Relaxed structures from a DFT study of XeF2 adsorbed on 4H-SiC(0001), with one OH on each top Si atom

They can include metastable forms and reference structures, such as a clean host or a free molecule. Learned potentials proposed many of the starting structures, and made any amorphous part.

A slab (C48F2H24O12Si48Xe), relaxed in r2SCAN+rVV10 with the first 36 atoms held:
135
Lattice="10.6518 0 0 -5.3259 9.2248 0 0 0 32" pbc="T T F"
H 0 0 5
H 5.326 0 5
H 2.663 1.538 5
H 7.989 1.538 5
H 0 3.075 5
H 5.326 3.075 5
H -2.663 4.613 5
H 2.663 4.613 5
H 0 6.15 5
H 5.326 6.15 5
H -2.663 7.688 5
H 2.663 7.688 5
C 0 0 6.098
C 5.326 0 6.098
C 2.663 1.537 6.098
C 7.989 1.537 6.098
C 0 3.075 6.098
C 5.326 3.075 6.098
C -2.663 4.612 6.098
C 2.663 4.612 6.098
C 0 6.15 6.098
C 5.326 6.15 6.098
C -2.663 7.687 6.098
C 2.663 7.687 6.098
Si 3.551 0 6.729
Si 8.877 0 6.729
Si 0.888 1.537 6.729
Si 6.213 1.537 6.729
Si -1.775 3.075 6.729
Si 3.551 3.075 6.729
Si 0.888 4.612 6.729
Si 6.213 4.612 6.729
Si -1.775 6.15 6.729
Si 3.551 6.15 6.729
Si -4.438 7.687 6.729
Si 0.888 7.687 6.729
C 3.551 0.001 8.617
C 8.877 0.001 8.616
C 0.888 1.537 8.617
C 6.213 1.536 8.617
C -1.775 3.076 8.617
C 3.551 3.076 8.617
C 0.888 4.611 8.617
C 6.214 4.611 8.617
C -1.775 6.151 8.617
C 3.551 6.151 8.616
C -4.438 7.686 8.617
C 0.888 7.686 8.617
Si 2.663 1.539 9.246
Si 7.989 1.539 9.245
Si 0 3.074 9.247
Si 5.326 3.073 9.246
Si -2.662 4.614 9.247
Si 2.663 4.614 9.246
Si 0 6.148 9.247
Si 5.326 6.148 9.245
Si -2.662 7.689 9.246
Si 2.663 7.689 9.245
Si -5.325 9.223 9.246
Si 0 9.223 9.247
C 2.663 1.542 11.13
C 7.989 1.541 11.128
C 0 3.072 11.131
C 5.326 3.07 11.129
C -2.662 4.617 11.131
C 2.664 4.616 11.128
C 0 6.145 11.131
C 5.326 6.145 11.127
C -2.662 7.692 11.129
C 2.663 7.692 11.128
C 0 9.219 11.13
C 5.327 9.221 11.129
Si 1.776 0.007 11.764
Si 7.101 0.005 11.763
Si 4.439 1.531 11.764
Si 9.764 1.531 11.763
Si 1.776 3.082 11.764
Si 7.101 3.08 11.764
Si -0.887 4.607 11.77
Si 4.439 4.605 11.763
Si -3.551 6.157 11.762
Si 1.776 6.156 11.763
Si -0.887 7.68 11.768
Si 4.438 7.681 11.762
C 1.78 0.018 13.657
C 7.106 0.015 13.655
C 4.444 1.52 13.655
C 9.769 1.521 13.654
C 1.781 3.093 13.657
C 7.107 3.089 13.654
C -0.883 4.597 13.668
C 4.445 4.594 13.655
C -3.547 6.169 13.65
C 1.782 6.166 13.651
C -0.882 7.669 13.662
C 4.444 7.671 13.652
Si 2.675 1.558 14.264
Si 8 1.554 14.26
Si 0.012 3.055 14.264
Si 5.339 3.054 14.267
Si -2.657 4.633 14.263
Si 2.676 4.634 14.264
Si 0.016 6.131 14.277
Si 5.337 6.131 14.259
Si -2.651 7.707 14.266
Si 2.675 7.704 14.263
Si -5.315 9.204 14.263
Si 0.012 9.205 14.267
O 2.779 1.635 15.913
O 8.114 1.616 15.912
O 0.094 2.95 15.917
O 5.435 2.975 15.916
O -2.614 4.725 15.909
O 2.775 4.71 15.913
O 0.198 6.078 15.912
O 5.441 6.059 15.91
O -2.548 7.782 15.913
O 2.797 7.775 15.91
O -5.226 9.134 15.914
O 0.123 9.144 15.914
H 7.283 1.867 16.344
H 1.988 2.018 16.322
H -0.658 2.447 16.269
H 4.635 2.603 16.32
H 1.99 5.121 16.312
H 7.243 5.159 16.262
H 4.643 5.688 16.32
H 1.992 8.098 16.342
H -3.342 8.151 16.33
H 4.632 8.744 16.313
H -0.673 8.793 16.342
H -0.544 5.803 16.473
F -0.969 5.325 18.366
Xe -1.914 3.608 18.799
F 7.798 1.906 19.236

A slab (C48F2H24O12Si48Xe), relaxed in r2SCAN+rVV10 with the first 36 atoms held:
135
Lattice="10.6518 0 0 -5.3259 9.2248 0 0 0 32" pbc="T T F"
H 0 0 5
H 5.326 0 5
H 2.663 1.538 5
H 7.989 1.538 5
H 0 3.075 5
H 5.326 3.075 5
H -2.663 4.613 5
H 2.663 4.613 5
H 0 6.15 5
H 5.326 6.15 5
H -2.663 7.688 5
H 2.663 7.688 5
C 0 0 6.098
C 5.326 0 6.098
C 2.663 1.537 6.098
C 7.989 1.537 6.098
C 0 3.075 6.098
C 5.326 3.075 6.098
C -2.663 4.612 6.098
C 2.663 4.612 6.098
C 0 6.15 6.098
C 5.326 6.15 6.098
C -2.663 7.687 6.098
C 2.663 7.687 6.098
Si 3.551 0 6.729
Si 8.877 0 6.729
Si 0.888 1.537 6.729
Si 6.213 1.537 6.729
Si -1.775 3.075 6.729
Si 3.551 3.075 6.729
Si 0.888 4.612 6.729
Si 6.213 4.612 6.729
Si -1.775 6.15 6.729
Si 3.551 6.15 6.729
Si -4.438 7.687 6.729
Si 0.888 7.687 6.729
C 3.551 0.001 8.617
C 8.877 0.001 8.617
C 0.887 1.537 8.617
C 6.214 1.536 8.616
C -1.775 3.076 8.617
C 3.551 3.076 8.616
C 0.888 4.611 8.617
C 6.215 4.611 8.617
C -1.775 6.151 8.617
C 3.551 6.151 8.616
C -4.438 7.686 8.616
C 0.887 7.685 8.617
Si 2.663 1.539 9.245
Si 7.989 1.539 9.245
Si 0 3.074 9.248
Si 5.326 3.073 9.245
Si -2.662 4.614 9.248
Si 2.663 4.614 9.245
Si 0 6.147 9.248
Si 5.326 6.148 9.246
Si -2.663 7.689 9.246
Si 2.663 7.688 9.246
Si -5.326 9.223 9.245
Si 0 9.223 9.245
C 2.663 1.542 11.128
C 7.989 1.541 11.128
C 0 3.072 11.133
C 5.326 3.071 11.127
C -2.661 4.617 11.133
C 2.664 4.616 11.128
C -0.001 6.144 11.132
C 5.326 6.146 11.128
C -2.663 7.692 11.129
C 2.663 7.691 11.129
C 0 9.221 11.128
C 5.326 9.22 11.128
Si 1.775 0.006 11.764
Si 7.101 0.005 11.763
Si 4.438 1.532 11.761
Si 9.764 1.531 11.762
Si 1.776 3.082 11.764
Si 7.101 3.08 11.764
Si -0.887 4.607 11.776
Si 4.439 4.606 11.763
Si -3.55 6.156 11.764
Si 1.776 6.154 11.764
Si -0.887 7.682 11.763
Si 4.438 7.681 11.762
C 1.78 0.017 13.657
C 7.106 0.015 13.656
C 4.443 1.523 13.651
C 9.769 1.519 13.651
C 1.782 3.092 13.655
C 7.106 3.09 13.653
C -0.881 4.598 13.68
C 4.444 4.597 13.655
C -3.546 6.168 13.654
C 1.78 6.164 13.654
C -0.883 7.676 13.653
C 4.443 7.671 13.653
Si 2.677 1.557 14.263
Si 8.001 1.556 14.262
Si 0.014 3.049 14.268
Si 5.338 3.056 14.264
Si -2.658 4.63 14.277
Si 2.675 4.633 14.263
Si 0.013 6.144 14.272
Si 5.337 6.133 14.26
Si -2.651 7.708 14.259
Si 2.675 7.705 14.264
Si 0.011 9.212 14.263
Si 5.336 9.204 14.263
O 2.796 1.628 15.911
O 8.113 1.627 15.91
O 0.122 2.916 15.915
O 5.43 2.985 15.913
O -2.629 4.696 15.922
O 2.768 4.717 15.914
O 0.173 6.134 15.915
O 5.441 6.063 15.911
O -2.511 7.771 15.905
O 2.789 7.782 15.912
O -5.218 9.136 15.912
O 0.116 9.161 15.913
H 1.99 1.965 16.335
H 7.32 1.995 16.329
H -0.601 2.385 16.288
H 4.632 2.608 16.315
H 1.996 5.149 16.31
H 7.218 5.099 16.287
H 4.642 5.698 16.324
H 1.986 8.13 16.33
H 4.638 8.769 16.327
H -0.708 8.886 16.342
H -3.311 8.066 16.365
H -0.62 6.282 16.454
F -1.3 6.242 18.32
Xe -0.886 4.302 18.67
F -0.471 2.38 18.988

A slab (C48F2H24O12Si48Xe), relaxed in r2SCAN+rVV10 with the first 36 atoms held:
135
Lattice="10.6518 0 0 -5.3259 9.2248 0 0 0 32" pbc="T T F"
H 0 0 5
H 5.326 0 5
H 2.663 1.538 5
H 7.989 1.538 5
H 0 3.075 5
H 5.326 3.075 5
H -2.663 4.613 5
H 2.663 4.613 5
H 0 6.15 5
H 5.326 6.15 5
H -2.663 7.688 5
H 2.663 7.688 5
C 0 0 6.098
C 5.326 0 6.098
C 2.663 1.537 6.098
C 7.989 1.537 6.098
C 0 3.075 6.098
C 5.326 3.075 6.098
C -2.663 4.612 6.098
C 2.663 4.612 6.098
C 0 6.15 6.098
C 5.326 6.15 6.098
C -2.663 7.687 6.098
C 2.663 7.687 6.098
Si 3.551 0 6.729
Si 8.877 0 6.729
Si 0.888 1.537 6.729
Si 6.213 1.537 6.729
Si -1.775 3.075 6.729
Si 3.551 3.075 6.729
Si 0.888 4.612 6.729
Si 6.213 4.612 6.729
Si -1.775 6.15 6.729
Si 3.551 6.15 6.729
Si -4.438 7.687 6.729
Si 0.888 7.687 6.729
C 3.551 0.002 8.617
C 8.876 0 8.617
C 0.888 1.536 8.617
C 6.214 1.536 8.616
C -1.775 3.076 8.617
C 3.551 3.076 8.617
C 0.888 4.611 8.617
C 6.214 4.611 8.617
C -1.775 6.151 8.617
C 3.551 6.151 8.617
C -4.438 7.686 8.616
C 0.888 7.686 8.617
Si 5.326 -0.001 9.246
Si 2.663 1.539 9.247
Si 7.989 1.539 9.245
Si 0.001 3.073 9.246
Si 5.326 3.073 9.246
Si -2.663 4.614 9.245
Si 2.663 4.614 9.247
Si 0.001 6.148 9.247
Si 5.326 6.148 9.245
Si -2.663 7.689 9.245
Si 2.663 7.688 9.248
Si 5.326 9.223 9.245
C 2.663 1.542 11.13
C 7.989 1.541 11.128
C 0.001 3.07 11.13
C 5.326 3.071 11.129
C -2.663 4.617 11.128
C 2.663 4.617 11.131
C 0.001 6.145 11.131
C 5.326 6.146 11.128
C -2.663 7.692 11.127
C 2.662 7.69 11.132
C 0.001 9.222 11.128
C 5.326 9.219 11.128
Si 1.775 0.006 11.763
Si 7.101 0.006 11.765
Si 4.438 1.532 11.765
Si 9.764 1.53 11.761
Si 1.776 3.082 11.767
Si 7.102 3.081 11.763
Si -0.888 4.606 11.764
Si 4.439 4.607 11.764
Si -3.55 6.156 11.762
Si 1.776 6.154 11.771
Si -0.888 7.683 11.76
Si 4.439 7.68 11.764
C -0.883 7.675 13.647
C 1.78 0.016 13.655
C 7.108 0.015 13.658
C 4.443 1.523 13.657
C 9.77 1.518 13.65
C 1.781 3.091 13.661
C 7.108 3.091 13.654
C -0.882 4.596 13.656
C 4.445 4.597 13.652
C -3.544 6.166 13.653
C 1.782 6.162 13.67
C 4.444 7.669 13.655
Si 2.675 1.554 14.268
Si 8.002 1.556 14.262
Si 0.011 3.053 14.257
Si 5.34 3.057 14.264
Si -2.652 4.631 14.264
Si 2.68 4.626 14.278
Si 0.009 6.136 14.261
Si 5.34 6.129 14.264
Si -2.65 7.706 14.259
Si 2.677 7.705 14.27
Si -5.314 9.203 14.262
Si 0.012 9.207 14.265
O 2.777 1.613 15.917
O 8.117 1.639 15.912
O 0.084 2.943 15.909
O 5.469 2.984 15.91
O -2.556 4.712 15.917
O 2.866 4.661 15.912
O 0.044 6.086 15.91
O 5.447 6.056 15.911
O -2.542 7.773 15.91
O 2.794 7.784 15.916
O -5.221 9.128 15.913
O 0.117 9.132 15.912
H 1.975 1.956 16.339
H 7.321 2.006 16.328
H -0.703 2.488 16.257
H 4.659 2.681 16.347
H 7.277 5.036 16.328
H 4.652 5.68 16.324
H -0.832 5.844 16.253
H -3.347 8.118 16.326
H 1.986 8.112 16.341
H 4.64 8.732 16.313
H -0.69 8.791 16.326
H 2.102 4.776 16.498
F 1.411 4.454 18.294
Xe -0.541 4.434 18.777
F -2.467 4.42 19.275

A slab (C48F2H24O12Si48Xe), relaxed in r2SCAN+rVV10 with the first 36 atoms held:
135
Lattice="10.6518 0 0 -5.3259 9.2248 0 0 0 32" pbc="T T F"
H 0 0 5
H 5.326 0 5
H 2.663 1.538 5
H 7.989 1.538 5
H 0 3.075 5
H 5.326 3.075 5
H -2.663 4.613 5
H 2.663 4.613 5
H 0 6.15 5
H 5.326 6.15 5
H -2.663 7.688 5
H 2.663 7.688 5
C 0 0 6.098
C 5.326 0 6.098
C 2.663 1.537 6.098
C 7.989 1.537 6.098
C 0 3.075 6.098
C 5.326 3.075 6.098
C -2.663 4.612 6.098
C 2.663 4.612 6.098
C 0 6.15 6.098
C 5.326 6.15 6.098
C -2.663 7.687 6.098
C 2.663 7.687 6.098
Si 3.551 0 6.729
Si 8.877 0 6.729
Si 0.888 1.537 6.729
Si 6.213 1.537 6.729
Si -1.775 3.075 6.729
Si 3.551 3.075 6.729
Si 0.888 4.612 6.729
Si 6.213 4.612 6.729
Si -1.775 6.15 6.729
Si 3.551 6.15 6.729
Si -4.438 7.687 6.729
Si 0.888 7.687 6.729
C 0.888 1.537 8.617
C 6.215 1.534 8.615
C -1.775 3.073 8.616
C 3.551 3.074 8.614
C 0.887 4.61 8.616
C 6.216 4.61 8.616
C -1.774 6.148 8.618
C 3.551 6.149 8.613
C -4.437 7.687 8.614
C 0.887 7.683 8.618
C -1.773 9.223 8.614
C 3.55 9.223 8.617
Si 2.666 1.535 9.245
Si 5.327 3.07 9.246
Si 2.662 4.612 9.245
Si 5.327 6.148 9.243
Si -2.661 7.686 9.247
Si 5.325 9.223 9.249
Si 7.99 1.536 9.251
Si -0.002 3.074 9.252
Si -2.66 4.609 9.252
Si 0.001 6.145 9.257
Si 2.663 7.684 9.251
Si 0.002 9.221 9.25
C 5.328 -0.001 11.131
C 10.649 0.002 11.13
C 2.665 1.536 11.123
C 7.989 1.541 11.132
C -0.004 3.077 11.135
C 5.325 3.071 11.124
C -2.659 4.612 11.134
C 2.662 4.617 11.123
C 0.002 6.147 11.143
C 5.328 6.153 11.118
C -2.662 7.692 11.125
C 2.662 7.687 11.132
Si 1.774 -0.001 11.772
Si 4.439 1.531 11.779
Si 9.764 1.535 11.785
Si 1.779 3.071 11.765
Si 7.098 3.075 11.779
Si -0.886 4.609 11.802
Si 4.439 4.608 11.762
Si -3.549 6.148 11.768
Si 1.781 6.146 11.795
Si -0.886 7.683 11.78
Si 4.438 7.681 11.775
Si 1.779 9.222 11.781
C 1.766 0.021 13.648
C 1.776 3.084 13.626
C 4.446 4.633 13.625
C -3.549 6.17 13.634
C 7.103 0.016 13.657
C -0.892 1.548 13.67
C 4.435 1.548 13.666
C 7.092 3.096 13.658
C -0.889 4.624 13.7
C 1.781 6.162 13.679
C -0.894 7.698 13.655
C 4.435 7.697 13.651
Si -0.004 0.022 14.312
Si 5.318 0.03 14.323
Si 2.655 1.584 14.318
Si 7.981 1.586 14.323
Si 0.018 3.11 14.346
Si 5.316 3.122 14.307
Si -2.679 4.66 14.341
Si 0.001 6.195 14.347
Si 5.327 6.186 14.305
Si -2.671 7.734 14.316
Si 2.662 7.727 14.345
Si 2.671 4.643 14.364
O 5.319 0.07 15.937
O 2.639 1.563 15.935
O 8.08 1.611 15.936
O 0.182 2.994 15.931
O 5.375 3.113 15.927
O 2.801 4.455 15.921
O 7.821 4.724 15.931
O 5.354 6.192 15.923
O 0.056 6.348 15.938
O -2.634 7.744 15.932
O 2.749 7.861 15.936
O -5.216 9.167 15.931
H 1.941 2.115 16.331
H 6.077 5.678 16.326
H 7.272 1.744 16.45
H 4.532 3.351 16.354
H -3.3 8.287 16.379
H 0.006 8.445 16.406
H 4.625 8.919 16.403
H -0.268 3.613 16.626
H -2.065 4.653 16.616
H -0.282 5.676 16.625
H 2.655 7.143 16.642
H 2.645 5.308 16.935
F -0.891 4.6 17.385
F 2.56 6.063 17.635
Xe -0.322 7.736 19.28
